Relaxed structures from a DFT study of interstitial H near the interface of amorphous HfO2 on amorphous InGaZn4O7

They can include metastable forms and reference structures, such as a clean host or a free molecule. Learned potentials proposed many of the starting structures, and made any amorphous part.

A periodic cell (Ga11HHf40In11O157Zn44, charge +1), relaxed in r2SCAN:
264
Lattice="11 0 0 0 11 0 0 0 26.5684" pbc="T T T"
O 4.389 8.601 0.138
O 10.948 7.108 0.546
O 2.944 6.463 0.665
In 1.475 2.499 0.839
O 6.776 8.963 0.915
O 9.72 9.489 0.859
Zn 7.342 7.102 1.113
Zn 0.161 10.774 1.052
O 6.176 5.545 1.322
Zn 5.905 1.784 1.431
O 1.275 4.459 1.472
Zn 2.859 8.357 1.45
O 1.863 9.954 1.491
O 5.168 10.97 1.526
In 7.994 10.508 1.578
O 10.861 1.562 2.02
Zn 4.425 6.007 1.97
Zn 3.326 0.049 2.159
Zn 10.171 7.92 2.172
O 7.802 1.434 2.313
O 2.627 1.852 2.473
Zn 5.542 9.136 2.506
O 5.404 3.233 2.585
O 8.905 4.119 2.672
Zn 6.93 4.357 2.696
Ga 9.304 2.355 2.769
O 8.429 7.251 2.782
O 4.242 7.796 2.873
Zn 1.469 5.163 3.217
O 3.449 5.414 3.612
O 0.117 6.502 3.648
O 7.051 9.951 3.579
Zn 0.988 1.832 3.713
In 3.736 3.207 3.737
O 10.261 9.168 3.904
O 3.994 10.576 4.014
In 9.054 5.701 4.116
Zn 5.795 0.236 4.374
O 1.721 3.515 4.447
Zn 8.209 8.668 4.429
O 9.962 1.875 4.511
O 7.1 4.876 4.622
Ga 3.629 7.047 4.591
O 2.194 8.345 4.576
Zn 10.14 10.936 4.703
Ga 0.406 7.95 4.763
O 5.032 2.056 5.033
O 1.27 0.292 5.096
Ga 2.739 10.026 5.167
Zn 6.366 3.36 5.464
O 8.281 7.193 5.669
O 5.052 7.377 5.712
Zn 1.054 4.677 5.922
O 10.057 4.956 5.863
Zn 9.565 3.064 6.096
Zn 6.534 6.142 6.084
O 8.909 10.406 6.106
O 2.376 6.085 6.279
O 6.017 10.847 6.386
Ga 1.182 1.344 6.646
O 0.093 7.935 6.573
O 7.772 2.424 6.736
Zn 5.377 8.987 6.722
Zn 4.675 1.301 6.766
Ga 7.698 0.508 6.929
O 0.454 2.985 6.941
O 5.357 4.504 6.875
O 3.3 9.488 6.882
In 9.477 6.563 7.318
O 2.856 1.132 7.404
Zn 10.198 9.566 7.351
Zn 3.717 5.297 7.471
Zn 1.998 7.657 7.54
O 0.125 0.284 7.731
O 7.642 5.518 7.968
O 6.36 8.341 8.333
In 6.594 3.647 8.403
O 5.238 2.018 8.507
Ga 2.671 10.453 8.459
O 7.724 0.274 8.748
Zn 0.647 3.877 8.727
O 10.677 5.555 8.747
O 9.406 8.39 8.745
O 2.61 4.145 8.884
O 3.503 6.889 8.852
O 1.488 9.066 8.854
Zn 3.324 2.358 9.2
Zn 4.64 8.357 9.413
Ga 0.258 0.919 9.463
Zn 5.786 0.527 9.582
In 6.74 6.451 9.589
O 4.227 10.256 9.567
O 2.065 0.768 9.839
In 7.711 9.338 9.784
O 10.729 2.593 9.875
O 5.35 4.894 10.025
In 10.934 8.922 10.282
Zn 8.279 1.375 10.422
O 7.373 3.128 10.407
In 3.296 5.49 10.443
O 10.129 10.868 10.412
Ga 10.271 5.891 10.479
O 6.062 7.992 10.837
O 8.42 6.114 10.891
O 4.048 2.136 11.053
O 0.521 7.101 11.09
O 6.925 10.994 11.097
Zn 5.575 3.365 11.356
In 3.379 0.012 11.493
O 8.921 8.854 11.5
Zn 8.402 4.266 11.659
Zn 10.787 2.625 11.836
O 10.408 4.548 11.764
O 1.633 9.795 11.886
O 2.267 4.603 12.095
O 3.716 6.882 12.106
Zn 2.077 7.944 12.117
Zn 9.331 10.626 12.226
O 9.083 1.621 12.298
Zn 2.745 2.676 12.451
Zn 8.264 7.373 12.544
Ga 5.171 7.971 12.519
O 4.708 9.75 12.551
Zn 6.345 10.816 12.937
O 0.994 1.795 13.128
Zn 0.559 5.514 13.066
O 5.139 4.039 13.155
O 3.75 0.971 13.456
O 6.493 7.054 13.451
Zn 1.022 10.814 13.498
O 8.17 4.132 13.591
Zn 3.493 5.17 13.592
O 6.543 1.639 13.788
O 1.363 7.228 13.769
Ga 8.272 2.297 13.871
O 9.538 6.685 13.875
O 10.192 10.03 13.865
Zn 6.455 5.093 14.043
Zn 10.691 8.17 14.318
O 7.134 9.621 14.279
O 2.959 3.235 14.422
Zn 4.048 10.358 14.64
Hf 4.826 2.296 14.692
O 10.971 4.337 14.667
O 4.458 8.364 14.763
O 2.067 9.98 14.95
Hf 1.137 2.774 15.059
O 9.318 1.541 15.179
Hf 8.702 10.386 15.349
Hf 9.275 5.29 15.352
O 3.116 5.885 15.392
Hf 2.561 7.817 15.388
Hf 6.485 7.893 15.531
O 7.274 5.944 15.642
O 5.173 3.863 15.993
O 4.745 0.774 16.06
O 0.619 8.083 16.145
O 8.447 8.389 16.099
O 0.875 1.254 16.282
O 8.233 3.782 16.257
O 7.505 0.518 16.53
O 10.188 10.075 16.627
O 1.914 3.532 16.825
Hf 1.215 10.294 16.871
O 5.32 6.589 17.002
O 5.873 9.141 17.024
Hf 3.474 4.803 17.104
O 9.834 6.072 17.122
O 2.873 8.826 17.179
Hf 8.733 2.066 17.255
Hf 6.636 4.73 17.401
Hf 10.047 8.075 17.455
Hf 5.839 0.121 17.691
O 10.295 3.549 18.069
Hf 4.456 7.977 18.193
O 2.092 0.569 18.297
O 10.152 1.059 18.348
Hf 0.923 2.349 18.357
O 7.27 2.91 18.357
O 2.984 6.293 18.368
O 4.908 4.286 18.494
O 0.325 9.406 18.634
O 7.698 5.861 18.75
O 8.737 8.687 18.921
O 7.513 0.35 19
O 4.725 9.918 18.984
H 2.212 0.074 19.158
O 5.103 1.509 19.226
Hf 9.578 5.139 19.211
O 2.306 3.787 19.257
O 0.287 6.867 19.359
Hf 9.354 10.631 19.596
O 5.613 7.444 19.83
Hf 4.182 3.235 20.081
Hf 1.84 5.649 20.125
Hf 7.649 7.688 20.302
O 0.682 1.963 20.425
Hf 7.228 2.023 20.375
O 8.687 3.648 20.39
Hf 1.029 8.719 20.384
O 2.387 10.328 20.492
Hf 4.407 10.978 20.611
O 10.971 4.672 20.723
O 2.716 7.577 20.691
O 9.004 1.14 20.882
O 8.981 6.405 20.947
O 5.888 3.445 21.107
O 10.881 10.328 21.052
O 3.361 1.653 21.203
O 3.57 5.003 21.213
O 8.344 9.517 21.289
O 6.2 0.505 21.442
Hf 10.119 2.744 21.51
Hf 4.681 7.361 21.685
Hf 1.592 0.719 21.844
O 4.702 9.441 21.918
O 10.944 7.976 22.069
O 6.704 7.977 22.163
O 1.39 5.913 22.334
Hf 10.195 5.892 22.51
O 5.744 5.884 22.647
O 7.766 2.506 22.668
Hf 6.602 10.018 22.744
Hf 9.879 9.858 22.845
O 10.849 1.157 22.914
O 1.7 3.211 22.902
Hf 6.515 4.061 22.999
O 1.665 9.717 22.975
O 10.285 3.924 23.176
Hf 2.92 4.64 23.154
O 3.574 7.276 23.38
O 8.271 5.475 23.46
Hf 1.549 7.705 23.451
O 4.601 3.466 23.633
O 8.285 10.875 23.571
O 2.366 0.983 23.786
O 8.832 8.255 23.776
Hf 7.101 7.066 24.11
O 5.715 0.575 24.236
Hf 0.522 2.455 24.483
O 10.952 6.715 24.47
O 6.063 8.879 24.517
Hf 7.741 1.503 24.648
O 10.79 9.665 24.717
Hf 4.061 1.867 24.865
Zn 9.128 4.128 24.899
O 2.449 5.658 24.863
O 7.175 3.568 24.991
Hf 1.844 10.42 24.999
O 9.539 2.08 25.086
O 5.594 6.097 25.26
O 2.14 8.399 25.279
Hf 3.902 7.141 25.484
O 2.382 2.915 25.561
Hf 9.849 8.096 25.641
O 10.971 4.102 25.72
O 3.655 0.017 25.779
O 8.187 7.001 25.914
O 0.814 0.871 26.043
Hf 5.555 10.172 26.076
O 7.276 0.388 26.319
Zn 5.904 4.39 26.287
O 5.094 2.597 26.389
Hf 1.083 5.629 26.408

A periodic cell (Ga11HHf40In11O157Zn44, charge -1), relaxed in r2SCAN:
264
Lattice="11 0 0 0 11 0 0 0 26.5684" pbc="T T T"
O 4.366 8.57 0.108
O 2.924 6.425 0.641
O 10.925 7.075 0.565
In 1.507 2.491 0.818
O 6.729 8.939 0.942
O 9.695 9.46 0.903
Zn 7.312 7.085 1.148
Zn 0.117 10.778 1.058
O 6.152 5.52 1.307
O 1.286 4.443 1.443
O 1.856 9.945 1.354
Zn 5.866 1.768 1.455
Zn 2.85 8.336 1.463
O 5.155 10.952 1.511
In 7.966 10.472 1.618
O 10.855 1.564 1.986
Zn 4.409 5.973 1.982
Zn 3.3 0.02 2.136
Zn 10.154 7.899 2.21
O 7.782 1.43 2.274
O 2.626 1.828 2.451
O 5.369 3.236 2.561
O 8.89 4.112 2.639
Zn 5.512 9.116 2.574
Ga 9.288 2.346 2.747
Zn 6.913 4.335 2.695
O 8.402 7.237 2.784
O 4.204 7.765 2.851
Zn 1.441 5.142 3.203
O 3.426 5.384 3.592
O 0.103 6.498 3.623
O 7.032 9.942 3.592
Zn 0.967 1.817 3.698
In 3.722 3.19 3.756
O 10.257 9.154 3.904
O 3.991 10.532 3.976
In 9.034 5.688 4.113
Zn 5.778 0.239 4.391
O 1.689 3.503 4.411
O 9.947 1.859 4.482
O 2.181 8.338 4.533
Zn 8.21 8.699 4.5
O 7.085 4.859 4.604
Ga 3.582 6.992 4.624
Zn 10.147 10.926 4.708
Ga 0.402 7.933 4.763
O 5.026 2.039 5.025
O 1.268 0.277 5.074
Ga 2.737 10.005 5.157
Zn 6.379 3.339 5.479
O 8.282 7.176 5.665
O 5.064 7.367 5.655
O 10.065 4.943 5.842
Zn 1.06 4.666 5.905
Zn 9.572 3.048 6.089
Zn 6.529 6.123 6.084
O 8.892 10.347 6.079
O 2.41 6.084 6.215
O 6.005 10.827 6.383
Ga 1.186 1.325 6.635
O 0.114 7.918 6.577
O 7.781 2.39 6.713
Zn 5.371 8.956 6.706
Zn 4.685 1.303 6.779
Ga 7.699 0.477 6.913
O 0.464 2.975 6.921
O 5.365 4.486 6.869
O 3.287 9.447 6.871
In 9.485 6.542 7.312
Zn 10.206 9.551 7.348
O 2.858 1.092 7.383
Zn 3.715 5.267 7.46
Zn 2.012 7.66 7.534
O 0.096 0.288 7.717
O 7.666 5.491 7.943
O 6.363 8.314 8.309
In 6.625 3.616 8.396
O 5.231 2.004 8.527
Ga 2.69 10.441 8.461
O 7.731 0.254 8.737
Zn 0.657 3.86 8.708
O 10.708 5.55 8.737
O 9.412 8.381 8.744
O 3.49 6.882 8.822
O 2.619 4.131 8.861
O 1.49 9.072 8.866
Zn 3.329 2.35 9.21
Zn 4.65 8.339 9.381
Ga 0.271 0.914 9.454
Zn 5.808 0.502 9.577
In 6.744 6.43 9.556
O 4.239 10.239 9.577
O 2.08 0.768 9.83
In 7.715 9.322 9.779
O 10.744 2.59 9.88
O 5.351 4.888 10.035
In 10.922 8.913 10.272
Zn 8.308 1.36 10.407
O 7.385 3.109 10.426
In 3.298 5.485 10.422
O 10.15 10.876 10.428
Ga 10.29 5.881 10.465
O 6.084 7.996 10.82
O 8.435 6.114 10.876
O 4.032 2.145 11.087
O 0.536 7.096 11.093
O 6.954 10.989 11.108
Zn 5.579 3.359 11.346
In 3.412 0.023 11.502
O 8.945 8.867 11.515
Zn 8.415 4.263 11.638
Zn 10.804 2.626 11.835
O 10.416 4.55 11.773
O 1.675 9.832 11.944
O 2.264 4.626 12.104
O 3.745 6.884 12.124
Zn 2.11 7.966 12.06
O 9.109 1.614 12.301
Zn 9.371 10.626 12.253
Zn 2.724 2.697 12.455
Zn 8.272 7.366 12.499
Ga 5.199 7.984 12.481
O 4.748 9.764 12.591
Zn 0.607 5.543 13.022
Zn 6.407 10.795 12.953
O 0.985 1.824 13.188
O 5.16 4.043 13.166
O 3.736 0.977 13.502
O 6.513 7.092 13.456
O 8.19 4.136 13.596
Zn 3.525 5.21 13.566
Zn 1.059 10.834 13.552
O 1.391 7.279 13.725
O 6.541 1.634 13.787
Ga 8.263 2.287 13.83
O 9.538 6.704 13.847
O 10.221 10.037 13.92
Zn 6.471 5.125 14.005
Zn 10.709 8.169 14.296
O 2.98 3.269 14.418
O 7.17 9.646 14.369
Hf 4.831 2.314 14.676
O 0.003 4.378 14.684
Zn 4.072 10.374 14.655
O 4.489 8.406 14.832
Hf 1.157 2.825 15.074
O 2.066 10.061 15.064
O 9.271 1.522 15.163
Hf 9.273 5.315 15.293
O 3.138 5.945 15.374
Hf 2.55 7.877 15.355
Hf 8.784 10.328 15.447
Hf 6.53 7.918 15.532
O 7.265 5.945 15.639
O 5.196 3.879 15.998
O 4.813 0.795 16.065
O 0.615 7.927 16.109
O 8.514 8.351 16.137
O 8.249 3.785 16.235
O 0.718 1.387 16.36
O 7.638 0.442 16.699
O 2.031 3.58 16.829
O 10.277 10.049 16.762
O 5.3 6.546 17.018
Hf 1.314 10.38 17.047
Hf 3.554 4.914 17.081
O 9.777 5.989 17.109
O 5.918 9.111 17.078
Hf 8.852 2.116 17.163
O 2.877 8.821 17.182
Hf 6.656 4.696 17.373
Hf 10.188 7.962 17.51
Hf 5.847 0.099 17.702
O 10.315 3.439 18.077
Hf 4.451 7.982 18.182
O 2.13 0.674 18.315
Hf 1.132 2.385 18.323
O 7.303 2.78 18.281
O 2.998 6.314 18.437
O 10.12 0.94 18.534
O 4.94 4.29 18.498
O 0.524 9.213 18.67
O 7.671 5.81 18.775
O 8.764 8.529 18.956
O 4.65 9.928 18.972
O 7.34 0.15 19.156
O 5.111 1.532 19.244
Hf 9.591 5.087 19.188
O 0.171 6.638 19.21
O 2.296 3.814 19.319
H 10.349 1.398 19.384
Hf 9.116 10.434 19.719
O 5.554 7.397 19.838
Hf 4.196 3.281 20.09
Hf 1.762 5.652 20.161
Hf 7.162 1.983 20.327
O 8.632 3.595 20.345
Hf 7.592 7.553 20.288
O 0.51 2 20.413
Hf 1.091 8.87 20.522
Hf 4.341 0.009 20.592
O 2.381 10.371 20.736
O 10.89 4.651 20.795
O 2.628 7.539 20.808
O 8.909 1.103 20.87
O 8.91 6.312 20.984
O 5.902 3.44 21.121
O 10.768 10.33 21.064
O 3.325 1.737 21.165
O 3.542 4.981 21.275
O 8.261 9.444 21.315
O 6.109 0.546 21.509
Hf 9.948 2.742 21.596
Hf 4.651 7.309 21.706
Hf 1.541 0.881 21.843
O 4.713 9.411 21.853
O 10.926 7.877 22.035
O 6.673 7.914 22.174
O 1.363 5.809 22.369
Hf 10.146 5.874 22.536
O 7.848 2.539 22.683
O 5.725 5.834 22.66
Hf 6.567 9.984 22.716
O 1.619 3.043 22.832
Hf 9.935 9.808 22.938
O 10.787 1.132 22.966
Hf 6.496 4.028 23.023
O 1.388 9.632 23.037
O 10.254 3.912 23.249
Hf 2.836 4.487 23.169
O 3.592 7.349 23.416
O 8.236 5.44 23.507
Hf 1.545 7.608 23.452
O 8.28 10.845 23.539
O 4.57 3.402 23.609
O 2.42 0.845 23.748
O 8.858 8.201 23.783
Hf 7.079 7.049 24.126
O 5.708 0.563 24.254
Hf 0.434 2.433 24.525
O 10.941 6.697 24.496
O 6.085 8.88 24.509
Hf 7.726 1.433 24.665
O 2.421 5.638 24.808
Hf 4.049 1.793 24.853
O 10.686 9.722 24.864
O 7.125 3.504 25.01
Zn 9.07 4.108 24.955
Hf 1.8 10.369 25.03
O 9.494 2.057 25.165
O 5.578 6.062 25.255
O 2.083 8.35 25.283
O 2.345 2.919 25.454
Hf 3.886 7.102 25.487
O 10.931 4.092 25.746
Hf 9.824 8.074 25.696
O 3.634 10.976 25.789
O 8.151 6.999 25.935
O 0.814 0.886 26.033
Hf 5.542 10.138 26.101
O 7.292 0.316 26.309
Zn 5.864 4.342 26.312
O 5.024 2.559 26.397
Hf 1.066 5.624 26.397

A periodic cell (Ga11HHf40In11O157Zn44, charge -1), relaxed in r2SCAN:
264
Lattice="11 0 0 0 11 0 0 0 26.5684" pbc="T T T"
O 4.372 8.584 0.069
O 2.936 6.426 0.625
O 10.926 7.092 0.567
In 1.47 2.543 0.829
O 6.725 8.947 0.941
O 9.685 9.472 0.919
Zn 7.313 7.096 1.145
O 1.866 9.978 1.15
Zn 0.071 10.817 1.075
O 6.146 5.539 1.31
O 1.275 4.489 1.449
Zn 2.854 8.354 1.416
Zn 5.862 1.783 1.483
O 5.165 10.961 1.513
In 7.953 10.476 1.641
O 10.831 1.585 2.006
Zn 4.395 5.979 1.981
Zn 3.293 0.044 2.074
Zn 10.137 7.899 2.211
O 7.764 1.435 2.299
O 2.603 1.835 2.439
O 5.354 3.257 2.576
O 8.872 4.125 2.646
Zn 5.496 9.123 2.568
Zn 6.896 4.358 2.705
Ga 9.263 2.36 2.773
O 8.387 7.246 2.79
O 4.171 7.786 2.827
Zn 1.428 5.167 3.213
O 3.414 5.398 3.593
O 0.082 6.512 3.629
O 7.008 9.941 3.6
Zn 0.952 1.829 3.707
In 3.7 3.197 3.757
O 10.246 9.171 3.901
O 3.951 10.55 3.937
In 9.018 5.699 4.123
Zn 5.742 0.241 4.383
O 1.673 3.517 4.407
O 9.928 1.87 4.5
O 2.162 8.351 4.521
Zn 8.195 8.712 4.516
O 7.072 4.866 4.614
Ga 3.564 7.008 4.618
Zn 10.131 10.937 4.716
Ga 0.383 7.947 4.767
O 5.003 2.043 5.025
O 1.252 0.288 5.072
Ga 2.723 10.018 5.146
Zn 6.358 3.343 5.48
O 5.053 7.382 5.635
O 8.267 7.183 5.672
O 10.05 4.951 5.848
Zn 1.044 4.675 5.909
Zn 9.554 3.058 6.104
Zn 6.511 6.131 6.09
O 8.872 10.345 6.078
O 2.396 6.094 6.214
O 5.986 10.83 6.374
Ga 1.173 1.332 6.637
O 0.1 7.924 6.578
O 7.762 2.393 6.716
Zn 5.357 8.959 6.708
Zn 4.671 1.306 6.78
Ga 7.678 0.48 6.91
O 0.453 2.982 6.922
O 5.351 4.493 6.871
O 3.276 9.456 6.858
In 9.471 6.547 7.32
Zn 10.192 9.555 7.35
O 2.844 1.096 7.384
Zn 3.698 5.27 7.458
Zn 1.998 7.663 7.534
O 0.079 0.294 7.713
O 7.654 5.492 7.949
O 6.351 8.309 8.306
In 6.613 3.619 8.398
O 5.223 2.005 8.524
Ga 2.682 10.442 8.457
O 7.716 0.251 8.733
Zn 0.645 3.858 8.713
O 10.695 5.546 8.739
O 9.401 8.38 8.74
O 3.477 6.88 8.821
O 2.608 4.128 8.861
O 1.478 9.076 8.858
Zn 3.321 2.348 9.21
Zn 4.642 8.333 9.383
Ga 0.263 0.91 9.453
Zn 5.799 0.505 9.579
In 6.742 6.423 9.571
O 4.232 10.236 9.571
O 2.071 0.767 9.829
In 7.702 9.318 9.775
O 10.728 2.584 9.877
O 5.344 4.88 10.034
In 10.913 8.906 10.271
Zn 8.304 1.359 10.409
O 7.386 3.108 10.428
In 3.291 5.48 10.419
O 10.136 10.87 10.419
Ga 10.283 5.871 10.47
O 6.074 7.992 10.819
O 8.43 6.099 10.889
O 4.041 2.129 11.08
O 0.531 7.09 11.086
O 6.95 10.987 11.107
Zn 5.583 3.353 11.347
In 3.409 0.011 11.5
O 8.932 8.851 11.504
Zn 8.415 4.25 11.661
Zn 10.799 2.615 11.832
O 10.417 4.541 11.776
O 1.673 9.82 11.929
O 2.267 4.613 12.101
O 3.745 6.872 12.118
Zn 2.11 7.955 12.054
Zn 9.353 10.615 12.238
O 9.107 1.608 12.315
Zn 2.737 2.687 12.444
Zn 8.283 7.355 12.517
Ga 5.2 7.969 12.49
O 4.746 9.75 12.588
Zn 0.6 5.533 13.031
Zn 6.405 10.784 12.951
O 0.999 1.808 13.163
O 5.175 4.025 13.166
O 3.748 0.963 13.5
O 6.514 7.065 13.455
Zn 1.053 10.812 13.546
O 8.199 4.119 13.617
Zn 3.539 5.199 13.552
O 1.395 7.265 13.714
O 6.559 1.613 13.808
Ga 8.281 2.274 13.864
O 9.534 6.687 13.872
O 10.219 10.016 13.881
Zn 6.481 5.101 14.026
Zn 10.714 8.153 14.303
O 7.18 9.617 14.344
O 2.998 3.259 14.409
Zn 4.072 10.348 14.644
Hf 4.844 2.29 14.68
O 0.004 4.369 14.68
O 4.497 8.382 14.826
Hf 1.174 2.819 15.038
O 2.072 10.019 15.044
O 9.291 1.506 15.195
Hf 9.28 5.291 15.333
O 3.152 5.922 15.36
Hf 2.545 7.85 15.355
Hf 8.785 10.33 15.418
Hf 6.528 7.9 15.526
O 7.272 5.933 15.655
O 5.207 3.855 16.002
O 4.805 0.77 16.07
O 0.627 7.842 16.109
O 8.5 8.354 16.141
O 0.79 1.356 16.3
O 8.261 3.772 16.274
O 10.328 9.995 16.641
O 7.619 0.414 16.676
O 2.009 3.576 16.816
O 5.293 6.515 17.026
Hf 1.333 10.377 17.035
Hf 3.559 4.883 17.064
O 9.786 6.001 17.142
O 5.912 9.085 17.074
Hf 8.847 2.063 17.232
O 2.873 8.799 17.189
Hf 6.661 4.676 17.397
Hf 10.161 7.989 17.472
Hf 5.849 0.075 17.699
O 10.304 3.478 18.093
Hf 4.452 7.953 18.185
O 2.106 0.661 18.335
Hf 1.066 2.355 18.254
O 7.285 2.778 18.312
O 10.142 0.942 18.444
O 2.996 6.266 18.436
O 4.919 4.249 18.509
O 0.476 9.252 18.639
O 7.678 5.813 18.782
O 8.787 8.591 18.947
O 4.659 9.901 18.968
O 7.371 0.184 19.137
O 5.089 1.5 19.245
Hf 9.595 5.103 19.205
O 2.251 3.743 19.331
O 0.212 6.684 19.29
Hf 9.203 10.536 19.642
O 5.581 7.412 19.839
H 10.975 1.22 20.024
Hf 4.155 3.219 20.085
Hf 1.782 5.615 20.156
Hf 7.164 1.981 20.332
Hf 7.628 7.611 20.283
O 0.533 1.91 20.439
O 8.612 3.624 20.37
Hf 1.074 8.801 20.457
Hf 4.339 10.976 20.588
O 2.392 10.291 20.742
O 10.892 4.611 20.81
O 2.66 7.52 20.782
O 8.935 1.118 20.883
O 8.949 6.361 20.977
O 5.868 3.403 21.131
O 10.827 10.336 21.054
O 3.314 1.665 21.222
O 3.514 4.915 21.279
O 8.304 9.479 21.312
O 6.122 0.537 21.496
Hf 9.899 2.776 21.645
Hf 4.668 7.335 21.699
O 4.74 9.411 21.865
Hf 1.595 0.732 21.991
O 10.955 7.926 22.059
O 6.704 7.922 22.163
O 1.363 5.831 22.368
Hf 10.159 5.904 22.544
O 5.719 5.847 22.649
O 7.877 2.571 22.676
Hf 6.622 9.986 22.687
O 1.587 3.013 22.819
Hf 9.941 9.848 22.927
O 10.78 1.107 22.979
Hf 6.48 4.042 23.005
O 1.443 9.704 23.106
Hf 2.803 4.461 23.165
O 10.255 3.939 23.275
O 3.605 7.404 23.417
O 8.241 5.46 23.489
Hf 1.563 7.645 23.46
O 4.561 3.422 23.623
O 8.288 10.87 23.553
O 8.873 8.22 23.779
O 2.386 0.874 23.869
Hf 7.1 7.067 24.121
O 5.717 0.612 24.271
Hf 0.441 2.424 24.538
O 10.946 6.709 24.494
O 6.125 8.91 24.494
Hf 7.721 1.448 24.683
O 2.427 5.656 24.784
Hf 4.064 1.829 24.892
O 10.69 9.739 24.876
O 7.126 3.522 24.995
Zn 9.075 4.123 24.96
O 9.495 2.078 25.167
O 5.599 6.075 25.246
Hf 1.815 10.362 25.181
O 2.06 8.322 25.316
O 2.348 2.961 25.465
Hf 3.9 7.095 25.47
Hf 9.832 8.093 25.693
O 3.674 0.009 25.824
O 10.943 4.099 25.76
O 8.158 7.014 25.934
O 0.793 0.926 26.074
Hf 5.569 10.149 26.087
O 7.313 0.327 26.321
Zn 5.884 4.367 26.311
O 5.04 2.593 26.425
Hf 1.072 5.652 26.381
